Relaxed structures from a DFT study of interstitial S at the prismatic ⟨a⟩ edge dislocation in Ru (P63/mmc)

They can include metastable forms and reference structures, such as a clean host or a free molecule. Learned potentials proposed many of the starting structures, and made any amorphous part.

The defect in the perfect supercell (Ru256S), relaxed in PBEsol with the first 38 atoms held:
257
Lattice="21.528 0 0 10.764 18.6438 0 0 0 8.4954" pbc="T T T"
Ru 8.071 1.553 0
Ru 6.726 3.883 0
Ru 9.417 3.883 0
Ru 5.38 6.214 0
Ru 8.071 6.214 0
Ru 10.762 6.214 0
Ru 14.799 8.544 0
Ru 22.872 8.544 0
Ru 18.835 10.874 0
Ru 18.835 15.535 0
Ru 8.075 3.108 2.124
Ru 6.729 5.439 2.124
Ru 9.42 5.439 2.124
Ru 13.457 7.769 2.124
Ru 24.221 7.769 2.124
Ru 17.493 10.1 2.124
Ru 20.184 10.1 2.124
Ru 18.839 12.43 2.124
Ru 18.839 17.091 2.124
Ru 8.071 1.553 4.248
Ru 6.726 3.883 4.248
Ru 9.417 3.883 4.248
Ru 5.38 6.214 4.248
Ru 8.071 6.214 4.248
Ru 10.762 6.214 4.248
Ru 14.799 8.544 4.248
Ru 22.872 8.544 4.248
Ru 18.835 10.874 4.248
Ru 18.835 15.535 4.248
Ru 8.075 3.108 6.372
Ru 6.729 5.439 6.372
Ru 9.42 5.439 6.372
Ru 13.457 7.769 6.372
Ru 24.221 7.769 6.372
Ru 17.493 10.1 6.372
Ru 20.184 10.1 6.372
Ru 18.839 12.43 6.372
Ru 18.839 17.091 6.372
Ru 10.754 1.557 -0.001
Ru 13.43 1.565 0.001
Ru 16.121 1.639 0.01
Ru 18.835 1.559 0.013
Ru 21.551 1.643 0.009
Ru 12.1 3.888 -0.001
Ru 14.781 3.909 0
Ru 17.483 3.897 0.003
Ru 20.186 3.897 0.002
Ru 13.449 6.22 0.001
Ru 16.141 6.221 0.001
Ru 18.835 6.228 0
Ru 21.528 6.222 0
Ru 24.222 6.22 0.001
Ru 6.725 8.534 -0.001
Ru 12.112 8.537 0.001
Ru 17.49 8.547 0
Ru 20.18 8.547 0
Ru 25.558 8.537 0.001
Ru 8.071 10.848 0
Ru 10.776 10.845 0
Ru 26.894 10.845 0.001
Ru 13.459 10.867 0.001
Ru 16.147 10.873 0
Ru 21.523 10.873 0
Ru 24.211 10.867 0.001
Ru 9.48 13.142 0.01
Ru 28.191 13.14 0.01
Ru 12.117 13.192 0.003
Ru 14.811 13.197 -0.001
Ru 17.492 13.202 0
Ru 20.178 13.202 0
Ru 22.858 13.197 0
Ru 25.552 13.192 0.004
Ru 10.768 15.532 0.013
Ru 13.469 15.533 0.002
Ru 16.152 15.533 0
Ru 21.517 15.533 0.001
Ru 24.201 15.532 0.004
Ru 26.898 15.529 0.012
Ru 12.198 17.842 0.009
Ru 25.475 17.844 0.01
Ru 17.498 17.866 0
Ru 20.172 17.866 0.001
Ru 22.839 17.868 0.002
S 29.612 17.096 0.617
Ru 1.362 0.786 2.117
Ru 4.051 0.781 2.123
Ru 6.733 0.78 2.124
Ru 9.417 0.78 2.125
Ru 12.099 0.781 2.125
Ru 14.79 0.784 2.119
Ru 20.209 0.782 2.149
Ru 2.702 3.117 2.123
Ru 5.388 3.11 2.123
Ru 10.762 3.11 2.124
Ru 13.448 3.116 2.124
Ru 16.139 3.125 2.13
Ru 18.838 3.116 2.124
Ru 21.536 3.123 2.129
Ru 4.042 5.441 2.124
Ru 12.108 5.441 2.124
Ru 14.797 5.449 2.125
Ru 17.492 5.448 2.122
Ru 20.185 5.449 2.122
Ru 22.879 5.45 2.124
Ru 5.384 7.766 2.124
Ru 8.075 7.765 2.124
Ru 10.766 7.765 2.124
Ru 16.148 7.772 2.124
Ru 18.839 7.775 2.125
Ru 21.53 7.773 2.124
Ru 6.726 10.087 2.125
Ru 9.423 10.088 2.124
Ru 12.118 10.09 2.125
Ru 14.805 10.098 2.124
Ru 22.872 10.098 2.125
Ru 25.558 10.091 2.126
Ru 8.075 12.416 2.119
Ru 10.776 12.414 2.13
Ru 13.465 12.424 2.122
Ru 16.153 12.427 2.125
Ru 21.524 12.427 2.125
Ru 24.212 12.423 2.123
Ru 26.901 12.415 2.131
Ru 28.263 14.738 2.148
Ru 12.118 14.756 2.124
Ru 14.812 14.756 2.122
Ru 17.496 14.759 2.123
Ru 20.181 14.758 2.125
Ru 22.865 14.756 2.123
Ru 25.559 14.757 2.128
Ru 10.781 17.11 2.149
Ru 13.473 17.089 2.129
Ru 16.16 17.089 2.124
Ru 21.518 17.088 2.126
Ru 24.203 17.089 2.131
Ru 26.895 17.107 2.149
Ru 17.469 0.782 2.152
Ru 9.412 14.738 2.152
Ru 29.598 17.088 2.657
Ru 2.703 1.561 4.242
Ru 5.387 1.557 4.247
Ru 10.755 1.556 4.248
Ru 13.439 1.56 4.243
Ru 16.124 1.583 4.248
Ru 18.836 1.575 4.235
Ru 21.547 1.582 4.245
Ru 4.042 3.887 4.247
Ru 12.101 3.887 4.247
Ru 14.786 3.901 4.247
Ru 17.488 3.898 4.243
Ru 20.182 3.898 4.244
Ru 22.885 3.901 4.245
Ru 13.45 6.219 4.247
Ru 16.142 6.221 4.246
Ru 18.835 6.222 4.248
Ru 21.528 6.221 4.246
Ru 24.221 6.218 4.247
Ru 6.725 8.537 4.248
Ru 9.417 8.537 4.247
Ru 12.111 8.539 4.247
Ru 17.49 8.547 4.247
Ru 20.181 8.547 4.247
Ru 25.56 8.539 4.247
Ru 8.071 10.859 4.243
Ru 10.771 10.855 4.247
Ru 13.459 10.869 4.246
Ru 16.147 10.873 4.247
Ru 21.523 10.873 4.248
Ru 24.211 10.868 4.247
Ru 26.899 10.855 4.247
Ru 9.433 13.172 4.247
Ru 12.12 13.195 4.243
Ru 14.806 13.2 4.247
Ru 17.492 13.203 4.247
Ru 20.178 13.203 4.248
Ru 22.863 13.2 4.249
Ru 25.549 13.195 4.245
Ru 28.236 13.172 4.247
Ru 10.782 15.525 4.235
Ru 13.467 15.528 4.244
Ru 16.152 15.533 4.246
Ru 21.518 15.533 4.247
Ru 24.202 15.529 4.245
Ru 26.89 15.525 4.239
Ru 12.144 17.869 4.245
Ru 14.821 17.868 4.245
Ru 17.495 17.866 4.246
Ru 20.175 17.866 4.247
Ru 22.85 17.868 4.247
Ru 25.525 17.867 4.247
Ru 29.597 15.406 4.386
Ru 28.14 17.929 4.386
Ru 31.056 17.93 4.383
Ru 17.487 0.886 6.346
Ru 20.192 0.892 6.343
Ru 9.512 14.701 6.346
Ru 28.166 14.697 6.348
Ru 10.869 17.04 6.343
Ru 26.811 17.044 6.348
Ru 1.369 0.79 6.364
Ru 4.049 0.781 6.369
Ru 6.734 0.779 6.371
Ru 9.416 0.779 6.372
Ru 12.101 0.782 6.371
Ru 14.781 0.788 6.367
Ru 2.701 3.116 6.369
Ru 5.389 3.111 6.371
Ru 10.761 3.111 6.371
Ru 13.448 3.115 6.371
Ru 16.13 3.146 6.366
Ru 18.838 3.133 6.369
Ru 21.548 3.147 6.365
Ru 4.041 5.442 6.371
Ru 12.107 5.442 6.372
Ru 14.794 5.455 6.37
Ru 17.491 5.457 6.372
Ru 20.186 5.458 6.372
Ru 22.883 5.456 6.37
Ru 5.383 7.765 6.371
Ru 8.075 7.764 6.371
Ru 10.767 7.765 6.372
Ru 16.147 7.773 6.372
Ru 18.838 7.777 6.371
Ru 21.53 7.773 6.371
Ru 6.727 10.089 6.371
Ru 9.422 10.089 6.371
Ru 12.121 10.085 6.37
Ru 14.806 10.097 6.372
Ru 22.872 10.098 6.372
Ru 25.554 10.085 6.37
Ru 8.073 12.406 6.367
Ru 10.789 12.395 6.366
Ru 13.471 12.419 6.372
Ru 16.154 12.426 6.37
Ru 21.523 12.426 6.371
Ru 24.206 12.418 6.373
Ru 26.888 12.396 6.367
Ru 12.133 14.748 6.369
Ru 25.543 14.747 6.369
Ru 14.82 14.753 6.372
Ru 17.497 14.759 6.371
Ru 20.18 14.758 6.372
Ru 22.858 14.754 6.373
Ru 13.499 17.087 6.365
Ru 16.167 17.089 6.37
Ru 21.511 17.088 6.37
Ru 24.18 17.087 6.368
Ru 29.602 17.09 6.402
Ru 29.599 15.185 8.319
Ru 27.951 18.04 8.319
Ru 31.258 18.047 8.309
Ru 2.712 1.566 8.493
Ru 5.389 1.557 8.494
Ru 4.043 3.888 8.494
Ru 22.891 3.911 8.494
Ru 9.417 8.535 8.495
Ru 14.832 17.868 8.494
